Relaxed structures: Pnma BaCu2Se2(101) on R-3m Bi2Se3(0001)

1 cell of BaCu2Se2(101) on 4 of Bi2Se3(0001), with [010] along [1-210]; the film is strained by +0.1% and −0.7% in the plane and +0.4% along its normal. The learned potential PET-MAD placed the film on the substrate, for up to three pairs of terminations. DFT then relaxed up to 6 Å on each side of the interface, with the rest of the substrate held and the rest of the film rigid, and the same atoms of each slab alone.

The interface (16 Ba, 24 Bi, 32 Cu and 68 Se atoms), relaxed in r2SCAN+rVV10:
140
Lattice="4.1476 0 0 0 14.3676 0 0 0 69.12" pbc="T T F"
Se 0.008 0.007 6.504
Se 2.082 3.599 6.504
Se 0.008 7.191 6.504
Se 2.082 10.782 6.504
Bi 2.08 1.204 8.042
Bi 0.006 4.795 8.042
Bi 2.08 8.387 8.042
Bi 0.006 11.979 8.042
Se 0.005 2.398 9.979
Se 2.079 5.99 9.979
Se 0.005 9.582 9.979
Se 2.079 13.174 9.979
Bi 0 0 11.898
Bi 2.074 3.592 11.898
Bi 0 7.184 11.898
Bi 2.074 10.776 11.898
Se 2.074 1.197 13.457
Se 0 4.789 13.457
Se 2.074 8.381 13.457
Se 0 11.973 13.457
Se 0 2.395 16.203
Se 2.074 5.986 16.203
Se 0 9.578 16.203
Se 2.074 13.17 16.203
Bi 0 0 17.762
Bi 2.074 3.592 17.762
Bi 0 7.184 17.762
Bi 2.074 10.776 17.762
Se 2.074 1.197 19.697
Se 0 4.789 19.697
Se 2.074 8.381 19.697
Se 0 11.973 19.697
Bi 0 2.395 21.633
Bi 2.074 5.986 21.633
Bi 0 9.578 21.633
Bi 2.074 13.17 21.633
Se 0 0 23.192
Se 2.074 3.592 23.192
Se 0 7.184 23.192
Se 2.074 10.776 23.192
Se 2.074 1.197 25.938
Se 0 4.789 25.938
Se 2.074 8.381 25.938
Se 0 11.973 25.938
Bi 0 2.395 27.497
Bi 2.074 5.986 27.497
Bi 0 9.578 27.497
Bi 2.074 13.17 27.497
Se 4.146 7.146 29.325
Se 4.147 14.332 29.397
Se 2.073 10.753 29.515
Se 2.073 3.739 29.566
Bi 2.071 8.293 31.219
Bi 2.072 1.272 31.302
Bi 4.146 12.061 31.361
Bi 4.146 4.798 31.578
Se 4.145 9.49 32.64
Se 4.145 2.354 32.884
Se 2.072 13.309 32.932
Se 2.072 5.934 33.362
Se 2.068 10.469 34.997
Se 2.074 2.566 35.462
Cu 2.072 4.951 35.67
Ba 4.143 8.041 35.654
Cu 4.141 11.223 35.744
Cu 0 2.689 36.619
Ba 2.078 14.137 36.731
Se 4.147 5.301 37.043
Cu 2.077 10.623 37.472
Se 0.006 12.019 37.93
Se 2.073 8.356 38.45
Se 0.001 1.485 38.798
Cu 4.145 6.984 38.925
Ba 2.074 4.085 39.213
Cu 0 13.621 39.765
Cu 2.075 0.843 40.103
Ba 0.001 10.205 40.442
Cu 2.072 7.289 40.733
Se 2.074 12.86 40.92
Se 0 5.917 41.216
Se 2.075 2.42 42.014
Cu 0.003 3.681 42.237
Se 2.076 9.006 42.565
Ba 0.001 0.17 42.986
Cu 2.076 11.589 43.027
Cu 0.004 8.996 43.833
Ba 2.078 6.051 43.877
Se 0.003 11.581 44.292
Cu 2.078 2.537 44.628
Se 0.003 3.797 44.846
Se 2.075 0.297 45.642
Se 0.003 7.726 45.934
Cu 0.001 13.302 46.13
Ba 2.076 10.378 46.425
Cu 0 5.373 46.764
Cu 2.076 7.155 47.246
Ba 0.001 2.145 47.592
Cu 2.072 13.596 47.883
Se 2.074 4.8 48.069
Se 0 12.224 48.365
Se 2.075 8.727 49.164
Cu 0.003 9.988 49.387
Se 2.076 0.945 49.715
Ba 0.001 6.477 50.136
Cu 2.076 3.529 50.177
Cu 0.004 0.936 50.982
Ba 2.078 12.358 51.026
Se 0.003 3.52 51.442
Cu 2.078 8.844 51.778
Se 0.003 10.104 51.995
Se 2.075 6.604 52.791
Se 0.003 14.033 53.084
Cu 0.001 5.242 53.279
Ba 2.076 2.318 53.574
Cu 0 11.68 53.913
Cu 2.076 13.463 54.396
Ba 0.001 8.452 54.741
Cu 2.072 5.536 55.033
Se 2.074 11.107 55.219
Se 0 4.163 55.515
Se 2.075 0.666 56.313
Cu 0.003 1.927 56.536
Se 2.076 7.253 56.864
Cu 2.076 9.836 57.326
Ba 0.001 12.784 57.285
Ba 2.077 4.307 58.128
Cu 0.004 7.258 58.194
Se 0.003 9.84 58.605
Cu 2.079 0.859 58.851
Se 0.004 2.096 59.083
Se 2.075 13.059 59.932
Cu 0.002 11.572 60.346
Se 0.003 6.091 60.391
Ba 2.075 8.67 60.79
Cu 4.147 3.569 61.104
Cu 2.075 5.053 61.219
Ba 0.001 0.46 61.789
Cu 2.077 11.677 61.949
Se 2.073 2.954 62.335
Se 0.005 10.762 62.653

The strained slab of Pnma BaCu2Se2(101) alone (16 Ba, 32 Cu and 32 Se atoms), relaxed in r2SCAN+rVV10:
80
Lattice="4.1476 0 0 0 14.3676 0 0 0 40.96" pbc="T T F"
Se 2.096 10.344 6.521
Se 2.065 2.369 6.629
Cu 0.025 11.157 7.363
Cu 4.139 2.81 7.625
Ba 0.017 8.121 7.663
Cu 2.066 4.301 7.956
Ba 2.073 14.271 8.587
Se 4.142 5.25 8.864
Cu 2.077 10.667 9.02
Se 4.145 11.984 9.592
Se 2.078 8.383 10.255
Se 4.147 1.478 10.57
Cu 0.002 6.952 10.76
Ba 2.072 4.072 11.105
Cu 0.001 13.606 11.508
Cu 2.074 0.832 11.905
Ba 0.002 10.207 12.234
Cu 2.073 7.291 12.525
Se 2.075 12.861 12.711
Se 0.001 5.918 13.008
Se 2.076 2.421 13.806
Cu 0.004 3.682 14.029
Se 2.076 9.007 14.357
Ba 0.001 0.171 14.778
Cu 2.077 11.591 14.819
Cu 0.004 8.998 15.625
Ba 2.079 6.052 15.669
Se 0.004 11.582 16.084
Cu 2.079 2.538 16.42
Se 0.003 3.798 16.638
Se 2.076 0.298 17.434
Se 0.004 7.727 17.726
Cu 0.001 13.304 17.921
Ba 2.076 10.38 18.217
Cu 0.001 5.374 18.556
Cu 2.076 7.157 19.038
Ba 0.002 2.146 19.384
Cu 2.073 13.598 19.675
Se 2.075 4.801 19.861
Se 0.001 12.225 20.157
Se 2.076 8.728 20.956
Cu 0.004 9.989 21.179
Se 2.076 0.947 21.507
Ba 0.001 6.478 21.928
Cu 2.077 3.53 21.969
Cu 0.004 0.937 22.774
Ba 2.079 12.36 22.818
Se 0.004 3.522 23.234
Cu 2.079 8.845 23.569
Se 0.003 10.105 23.787
Se 2.076 6.605 24.583
Se 0.004 14.034 24.876
Cu 0.001 5.243 25.071
Ba 2.076 2.319 25.366
Cu 0.001 11.681 25.705
Cu 2.076 13.464 26.188
Ba 0.002 8.453 26.533
Cu 2.073 5.537 26.825
Se 2.075 11.108 27.011
Se 0.001 4.165 27.307
Se 2.076 0.667 28.105
Cu 0.004 1.929 28.328
Se 2.076 7.254 28.656
Cu 2.077 9.838 29.118
Ba 0.001 12.785 29.077
Ba 2.078 4.308 29.92
Cu 0.004 7.26 29.986
Se 0.003 9.841 30.397
Cu 2.079 0.86 30.643
Se 0.004 2.097 30.875
Se 2.075 13.06 31.724
Cu 0.003 11.574 32.138
Se 0.003 6.093 32.183
Ba 2.075 8.672 32.582
Cu 0 3.57 32.896
Cu 2.076 5.055 33.011
Ba 0.002 0.462 33.581
Cu 2.077 11.678 33.741
Se 2.074 2.955 34.127
Se 0.005 10.763 34.445

The interface (16 Ba, 24 Bi, 32 Cu and 68 Se atoms), relaxed in r2SCAN+rVV10:
140
Lattice="4.1476 0 0 0 14.3676 0 0 0 71.68" pbc="T T F"
Se 0.008 0.007 7.613
Se 2.082 3.599 7.613
Se 0.008 7.191 7.613
Se 2.082 10.782 7.613
Bi 2.08 1.204 9.152
Bi 0.006 4.795 9.152
Bi 2.08 8.387 9.152
Bi 0.006 11.979 9.152
Se 0.005 2.398 11.088
Se 2.079 5.99 11.088
Se 0.005 9.582 11.088
Se 2.079 13.174 11.088
Bi 0 0 13.008
Bi 2.074 3.592 13.008
Bi 0 7.184 13.008
Bi 2.074 10.776 13.008
Se 2.074 1.197 14.566
Se 0 4.789 14.566
Se 2.074 8.381 14.566
Se 0 11.973 14.566
Se 0 2.395 17.313
Se 2.074 5.986 17.313
Se 0 9.578 17.313
Se 2.074 13.17 17.313
Bi 0 0 18.872
Bi 2.074 3.592 18.872
Bi 0 7.184 18.872
Bi 2.074 10.776 18.872
Se 2.074 1.197 20.807
Se 0 4.789 20.807
Se 2.074 8.381 20.807
Se 0 11.973 20.807
Bi 0 2.395 22.742
Bi 2.074 5.986 22.742
Bi 0 9.578 22.742
Bi 2.074 13.17 22.742
Se 0 0 24.301
Se 2.074 3.592 24.301
Se 0 7.184 24.301
Se 2.074 10.776 24.301
Se 2.074 1.197 27.048
Se 0 4.789 27.048
Se 2.074 8.381 27.048
Se 0 11.973 27.048
Bi 0 2.395 28.607
Bi 2.074 5.986 28.607
Bi 0 9.578 28.607
Bi 2.074 13.17 28.607
Se 0.009 7.133 30.537
Se 4.141 14.307 30.459
Se 2.082 3.69 30.647
Se 2.075 10.803 30.575
Bi 2.068 1.123 32.334
Bi 2.085 8.397 32.385
Bi 0.002 12.037 32.519
Bi 0.007 4.784 32.597
Se 4.136 2.237 33.885
Se 0.014 9.582 33.929
Se 2.075 13.243 34.078
Se 2.091 6.12 34.214
Se 0.063 4.017 36.448
Cu 2.136 5.163 36.552
Se 2.146 10.713 36.594
Ba 0.082 8.15 36.956
Cu 2.149 12.836 37.613
Cu 0.073 11.329 37.771
Ba 2.15 2.061 38.058
Se 0.076 13.854 38.471
Cu 0.104 5.024 38.587
Se 2.166 6.415 38.858
Se 0.08 9.795 39.761
Cu 2.153 8.561 39.955
Se 0.082 3.233 40.291
Cu 0.081 0.655 40.657
Ba 2.154 12.042 40.684
Cu 2.155 3.199 41.533
Ba 0.083 6.144 41.577
Se 2.155 0.615 41.993
Cu 0.082 9.659 42.329
Se 2.155 8.399 42.547
Se 0.08 11.899 43.342
Se 2.155 4.47 43.635
Cu 2.153 13.261 43.83
Ba 0.08 1.817 44.125
Cu 2.152 6.823 44.464
Cu 0.08 5.04 44.947
Ba 2.153 10.051 45.292
Cu 0.077 12.967 45.584
Se 0.078 7.396 45.77
Se 2.152 14.339 46.066
Se 0.08 3.469 46.864
Cu 2.155 2.208 47.087
Se 0.08 11.25 47.415
Ba 2.153 5.719 47.836
Cu 0.081 8.666 47.877
Cu 2.155 11.26 48.683
Ba 0.083 14.205 48.727
Se 2.155 8.675 49.143
Cu 0.082 3.352 49.478
Se 2.155 2.092 49.696
Se 0.08 5.592 50.492
Se 2.155 12.53 50.785
Cu 2.153 6.954 50.98
Ba 0.08 9.878 51.275
Cu 2.152 0.516 51.614
Cu 0.08 13.1 52.097
Ba 2.153 3.743 52.442
Cu 0.077 6.659 52.733
Se 0.078 1.089 52.92
Se 2.152 8.032 53.216
Se 0.08 11.529 54.014
Cu 2.155 10.268 54.237
Se 0.08 4.943 54.565
Cu 0.081 2.359 55.027
Ba 2.153 13.779 54.986
Cu 2.155 4.953 55.832
Ba 0.083 7.898 55.877
Se 2.155 2.368 56.292
Cu 0.082 11.412 56.628
Se 2.155 10.152 56.846
Se 0.08 13.652 57.642
Se 2.155 6.223 57.934
Cu 2.153 0.647 58.129
Ba 0.08 3.57 58.425
Cu 2.152 8.576 58.764
Cu 0.08 6.916 59.154
Ba 2.151 11.8 59.537
Cu 0.079 0.279 59.913
Se 0.078 9.181 60.134
Se 2.155 1.728 60.376
Se 0.08 5.273 61.072
Cu 2.155 3.954 61.557
Se 0.073 12.994 61.792
Ba 2.154 7.498 62.052
Cu 0.081 10.324 62.61
Cu 2.142 12.04 62.638
Ba 0.087 1.519 62.933
Cu 0.082 4.588 63.358
Se 2.155 10.049 63.817
Se 2.158 3.711 64.121

The strained slab of Pnma BaCu2Se2(101) alone (16 Ba, 32 Cu and 32 Se atoms), relaxed in r2SCAN+rVV10:
80
Lattice="4.1476 0 0 0 14.3676 0 0 0 40.96" pbc="T T F"
Se 0.095 4.154 6.493
Se 2.165 10.687 6.83
Cu 2.169 5.013 7.246
Ba 0.092 8.195 7.386
Cu 2.165 12.768 7.956
Cu 0.091 11.322 8.051
Ba 2.166 2.046 8.363
Cu 0.093 4.925 8.797
Se 0.092 13.836 8.781
Se 2.166 6.428 9.252
Se 0.092 9.828 10.086
Cu 2.166 8.6 10.32
Se 0.093 3.226 10.568
Cu 0.093 0.651 10.969
Ba 2.166 12.053 11.022
Cu 2.167 3.197 11.85
Ba 0.094 6.142 11.895
Se 2.166 0.612 12.31
Cu 0.093 9.657 12.646
Se 2.166 8.396 12.864
Se 0.091 11.896 13.659
Se 2.166 4.467 13.952
Cu 2.164 13.258 14.147
Ba 0.091 1.815 14.442
Cu 2.163 6.82 14.781
Cu 0.091 5.038 15.264
Ba 2.164 10.048 15.61
Cu 0.088 12.964 15.901
Se 0.089 7.394 16.087
Se 2.163 14.337 16.383
Se 0.091 3.467 17.181
Cu 2.166 2.205 17.404
Se 0.091 11.248 17.732
Ba 2.164 5.716 18.153
Cu 0.092 8.664 18.194
Cu 2.167 11.257 19
Ba 0.094 14.203 19.044
Se 2.166 8.673 19.46
Cu 0.093 3.349 19.795
Se 2.166 2.089 20.013
Se 0.091 5.589 20.809
Se 2.166 12.528 21.102
Cu 2.164 6.951 21.297
Ba 0.091 9.875 21.592
Cu 2.163 0.513 21.931
Cu 0.091 13.098 22.414
Ba 2.164 3.741 22.759
Cu 0.088 6.657 23.05
Se 0.089 1.087 23.237
Se 2.163 8.03 23.533
Se 0.091 11.527 24.331
Cu 2.166 10.266 24.554
Se 0.091 4.941 24.882
Cu 0.092 2.357 25.344
Ba 2.164 13.777 25.303
Cu 2.167 4.95 26.149
Ba 0.094 7.895 26.194
Se 2.166 2.365 26.609
Cu 0.093 11.41 26.945
Se 2.166 10.15 27.163
Se 0.091 13.65 27.959
Se 2.166 6.22 28.251
Cu 2.164 0.644 28.446
Ba 0.091 3.568 28.742
Cu 2.163 8.574 29.081
Cu 0.091 6.914 29.471
Ba 2.162 11.797 29.854
Cu 0.09 0.277 30.23
Se 0.089 9.179 30.451
Se 2.166 1.726 30.693
Se 0.091 5.271 31.389
Cu 2.166 3.952 31.874
Se 0.084 12.991 32.109
Ba 2.165 7.495 32.368
Cu 0.092 10.322 32.927
Cu 2.154 12.038 32.955
Ba 0.098 1.517 33.25
Cu 0.093 4.586 33.675
Se 2.166 10.046 34.134
Se 2.169 3.708 34.438

The interface (16 Ba, 24 Bi, 32 Cu and 68 Se atoms), relaxed in r2SCAN+rVV10:
140
Lattice="4.1476 0 0 0 14.3676 0 0 0 71.68" pbc="T T F"
Se 0.008 0.007 7.005
Se 2.082 3.599 7.005
Se 0.008 7.191 7.005
Se 2.082 10.782 7.005
Bi 2.08 1.204 8.543
Bi 0.006 4.795 8.543
Bi 2.08 8.387 8.543
Bi 0.006 11.979 8.543
Se 0.005 2.398 10.48
Se 2.079 5.99 10.48
Se 0.005 9.582 10.48
Se 2.079 13.174 10.48
Bi 0 0 12.399
Bi 2.074 3.592 12.399
Bi 0 7.184 12.399
Bi 2.074 10.776 12.399
Se 2.074 1.197 13.958
Se 0 4.789 13.958
Se 2.074 8.381 13.958
Se 0 11.973 13.958
Se 0 2.395 16.704
Se 2.074 5.986 16.704
Se 0 9.578 16.704
Se 2.074 13.17 16.704
Bi 0 0 18.263
Bi 2.074 3.592 18.263
Bi 0 7.184 18.263
Bi 2.074 10.776 18.263
Se 2.074 1.197 20.199
Se 0 4.789 20.199
Se 2.074 8.381 20.199
Se 0 11.973 20.199
Bi 0 2.395 22.134
Bi 2.074 5.986 22.134
Bi 0 9.578 22.134
Bi 2.074 13.17 22.134
Se 0 0 23.693
Se 2.074 3.592 23.693
Se 0 7.184 23.693
Se 2.074 10.776 23.693
Se 2.074 1.197 26.439
Se 0 4.789 26.439
Se 2.074 8.381 26.439
Se 0 11.973 26.439
Bi 0 2.395 27.998
Bi 2.074 5.986 27.998
Bi 0 9.578 27.998
Bi 2.074 13.17 27.998
Se 2.077 10.828 29.908
Se 0.01 14.351 29.889
Se 2.071 3.617 29.989
Se 4.144 7.133 29.99
Bi 2.083 1.162 31.805
Bi 4.145 11.922 31.837
Bi 4.146 4.856 31.914
Bi 2.063 8.417 31.886
Se 2.069 6.116 33.437
Se 2.076 13.128 33.389
Se 0.021 2.239 33.454
Se 4.14 9.606 33.456
Se 2.159 4.022 35.724
Ba 2.168 0.618 36.209
Cu 0.087 3.347 36.398
Se 0.095 12.567 37.05
Cu 2.169 11.378 37.215
Se 2.172 9.009 37.867
Se 0.098 2.081 38.445
Cu 0.099 8.111 38.64
Ba 2.173 4.825 38.787
Cu 0.095 14.074 39.01
Cu 2.172 1.471 39.619
Ba 0.098 10.977 39.934
Cu 2.173 8.103 40.19
Se 2.17 13.514 40.417
Se 0.1 6.594 40.62
Se 2.172 3.121 41.495
Cu 0.1 4.382 41.718
Se 2.172 9.707 42.046
Ba 0.097 0.871 42.467
Cu 2.173 12.291 42.508
Cu 0.1 9.698 43.314
Ba 2.175 6.752 43.358
Se 0.099 12.282 43.773
Cu 2.174 3.238 44.109
Se 0.099 4.498 44.327
Se 2.171 0.998 45.123
Se 0.1 8.427 45.415
Cu 0.097 14.004 45.611
Ba 2.172 11.08 45.906
Cu 0.096 6.074 46.245
Cu 2.172 7.857 46.727
Ba 0.098 2.846 47.073
Cu 2.168 14.298 47.364
Se 2.17 5.501 47.55
Se 0.097 12.925 47.846
Se 2.172 9.428 48.645
Cu 0.1 10.689 48.868
Se 2.172 1.647 49.196
Ba 0.097 7.178 49.617
Cu 2.173 4.23 49.658
Cu 0.1 1.637 50.463
Ba 2.175 13.06 50.507
Se 0.099 4.222 50.923
Cu 2.174 9.545 51.258
Se 0.099 10.805 51.476
Se 2.171 7.305 52.272
Se 0.1 0.367 52.565
Cu 0.097 5.943 52.76
Ba 2.172 3.019 53.055
Cu 0.096 12.381 53.394
Cu 2.172 14.164 53.877
Ba 0.098 9.153 54.222
Cu 2.168 6.237 54.514
Se 2.17 11.808 54.7
Se 0.097 4.865 54.996
Se 2.172 1.368 55.794
Cu 0.1 2.629 56.017
Se 2.172 7.954 56.345
Cu 2.173 10.538 56.807
Ba 0.097 13.485 56.766
Cu 0.1 7.944 57.613
Ba 2.175 4.999 57.657
Se 0.099 10.529 58.073
Cu 2.174 1.485 58.408
Se 0.099 2.745 58.626
Se 2.17 13.685 59.556
Se 0.1 6.728 59.712
Cu 0.094 12.197 59.881
Ba 2.172 9.279 60.142
Cu 0.093 4.375 60.433
Cu 2.171 6.185 61.05
Ba 0.095 1.089 61.48
Cu 2.166 12.147 61.475
Se 2.169 3.776 61.66
Se 0.094 11.196 62.201
Cu 0.099 8.852 62.841
Se 2.171 7.662 63.072
Ba 0.096 5.244 63.709
Cu 2.175 2.571 63.81
Se 0.103 2.08 64.684

The strained slab of Pnma BaCu2Se2(101) alone (16 Ba, 32 Cu and 32 Se atoms), relaxed in r2SCAN+rVV10:
80
Lattice="4.1476 0 0 0 14.3676 0 0 0 43.2" pbc="T T F"
Se 2.186 3.794 6.992
Cu 0.112 3.297 7.81
Ba 2.184 0.619 7.944
Se 0.109 12.565 8.61
Cu 2.183 11.38 8.822
Se 2.181 9.023 9.444
Se 0.111 2.081 9.998
Ba 2.185 4.759 10.18
Cu 0.107 8.107 10.195
Cu 0.108 14.07 10.613
Cu 2.185 1.467 11.205
Ba 0.11 10.954 11.499
Cu 2.182 8.047 11.747
Se 2.183 13.493 11.959
Se 0.112 6.538 12.102
Se 2.185 3.11 13.033
Cu 0.113 4.371 13.257
Se 2.185 9.696 13.584
Ba 0.11 0.86 14.005
Cu 2.186 12.28 14.046
Ba 2.188 6.742 14.896
Cu 0.113 9.687 14.852
Se 0.113 12.271 15.312
Cu 2.187 3.227 15.647
Se 0.112 4.487 15.865
Se 2.184 0.987 16.661
Se 0.113 8.416 16.954
Cu 0.11 13.993 17.149
Ba 2.185 11.069 17.444
Cu 0.109 6.063 17.783
Cu 2.185 7.846 18.266
Ba 0.111 2.835 18.611
Cu 2.182 14.287 18.902
Se 2.183 5.49 19.088
Se 0.11 12.914 19.385
Se 2.185 9.417 20.183
Cu 0.113 10.678 20.406
Se 2.185 1.636 20.734
Cu 2.186 4.22 21.196
Ba 0.11 7.167 21.155
Cu 0.113 1.626 22.002
Ba 2.188 13.049 22.046
Se 0.113 4.211 22.461
Cu 2.187 9.534 22.797
Se 0.112 10.794 23.015
Se 2.184 7.294 23.811
Se 0.113 0.356 24.103
Cu 0.11 5.932 24.298
Ba 2.185 3.008 24.594
Cu 0.109 12.37 24.933
Cu 2.185 14.153 25.415
Ba 0.111 9.142 25.761
Cu 2.182 6.226 26.052
Se 2.183 11.797 26.238
Se 0.11 4.854 26.534
Se 2.185 1.357 27.333
Cu 0.113 2.618 27.556
Se 2.185 7.943 27.884
Cu 2.186 10.527 28.346
Ba 0.11 13.474 28.305
Ba 2.188 4.988 29.195
Cu 0.113 7.933 29.151
Se 0.113 10.518 29.611
Cu 2.187 1.474 29.946
Se 0.112 2.734 30.164
Se 2.183 13.674 31.095
Se 0.113 6.717 31.251
Cu 0.107 12.186 31.419
Ba 2.185 9.268 31.68
Cu 0.106 4.364 31.971
Cu 2.184 6.174 32.588
Ba 0.108 1.078 33.018
Cu 2.179 12.136 33.014
Se 2.182 3.765 33.198
Se 0.107 11.185 33.739
Cu 0.112 8.841 34.379
Se 2.184 7.651 34.611
Ba 0.109 5.233 35.247
Cu 2.188 2.56 35.349
Se 0.116 2.069 36.223
